Relaxed structures: Fm-3m Ag(100) on R3m InSe(0001)

5 cells of Ag(100) on 3 of InSe(0001), with [001] along [1-210]; the film is strained by +2.4% and −1.5% in the plane and −0.4% along its normal. The learned potential PET-MAD placed the film on the substrate, for up to three pairs of terminations. DFT then relaxed up to 6 Å on each side of the interface, with the rest of the substrate held and the rest of the film rigid, and the same atoms of each slab alone.

The interface (Ag30In18Se18), relaxed in r2SCAN+rVV10:
66
Lattice="4.022 0 0 -2.011 10.4495 0 0 0 48" pbc="T T F"
Se 0.005 0.006 6.544
Se 2.016 3.489 6.544
Se 0.005 6.972 6.544
In 0.005 2.328 7.818
In 2.016 5.812 7.818
In 0.005 9.295 7.818
In 0 2.322 10.613
In 2.011 5.805 10.613
In 0 9.288 10.613
Se 0 0 11.884
Se 2.011 3.483 11.884
Se 0 6.966 11.884
Se 0 2.322 14.988
Se 2.011 5.805 14.988
Se 0 9.288 14.988
In 2.011 1.161 16.258
In 0 4.644 16.258
In 2.011 8.127 16.258
In 2.011 1.161 19.045
In 0 4.644 19.045
In 2.011 8.127 19.045
Se 0 2.322 20.316
Se 2.011 5.805 20.316
Se 0 9.288 20.316
Se 2.011 1.161 23.42
Se 0 4.644 23.42
Se 2.011 8.127 23.42
In 2.01 3.485 24.683
In 0 6.966 24.685
In -2.008 10.448 24.679
In 2.033 3.473 27.475
In 0.011 6.943 27.479
In 2.006 10.428 27.467
Se 2.022 1.145 28.791
Se 0.009 4.626 28.821
Se 2.02 8.113 28.808
Ag 3.041 1.327 31.389
Ag 1.022 3.414 31.388
Ag -0.994 5.505 31.388
Ag 1.024 7.591 31.393
Ag -0.978 9.679 31.383
Ag 1.008 1.324 33.379
Ag 3.026 3.408 33.384
Ag 1.039 5.509 33.384
Ag -0.966 7.59 33.384
Ag 1.026 9.686 33.381
Ag 3.032 1.325 35.401
Ag 1.023 3.416 35.398
Ag -0.98 5.497 35.401
Ag 1.034 7.593 35.401
Ag -0.984 9.683 35.398
Ag 1.028 1.323 37.436
Ag 3.039 3.413 37.436
Ag 1.028 5.503 37.436
Ag -0.983 7.593 37.436
Ag 1.028 9.682 37.436
Ag 3.036 1.321 39.474
Ag 1.025 3.41 39.474
Ag -0.986 5.5 39.474
Ag 1.025 7.59 39.474
Ag -0.986 9.68 39.474
Ag 1.024 1.322 41.471
Ag 3.035 3.412 41.471
Ag 1.024 5.502 41.471
Ag -0.987 7.592 41.471
Ag 1.024 9.682 41.471

The strained slab of Fm-3m Ag(100) alone (Ag30), relaxed in r2SCAN+rVV10:
30
Lattice="4.022 0 0 -2.011 10.4495 0 0 0 24" pbc="T T F"
Ag 3.041 1.323 6.968
Ag 1.03 3.413 6.968
Ag -0.982 5.503 6.968
Ag 1.03 7.593 6.968
Ag -0.982 9.683 6.968
Ag 1.03 1.323 8.96
Ag 3.041 3.413 8.96
Ag 1.03 5.503 8.96
Ag -0.981 7.593 8.96
Ag 1.03 9.682 8.96
Ag 3.042 1.323 10.971
Ag 1.031 3.413 10.971
Ag -0.98 5.502 10.971
Ag 1.031 7.592 10.971
Ag -0.98 9.682 10.971
Ag 1.032 1.322 13.014
Ag 3.043 3.412 13.014
Ag 1.032 5.502 13.014
Ag -0.979 7.592 13.014
Ag 1.032 9.682 13.014
Ag 3.04 1.32 15.052
Ag 1.029 3.41 15.052
Ag -0.982 5.5 15.052
Ag 1.029 7.59 15.052
Ag -0.982 9.68 15.052
Ag 1.028 1.322 17.048
Ag 3.039 3.412 17.048
Ag 1.028 5.502 17.048
Ag -0.983 7.591 17.048
Ag 1.028 9.681 17.048
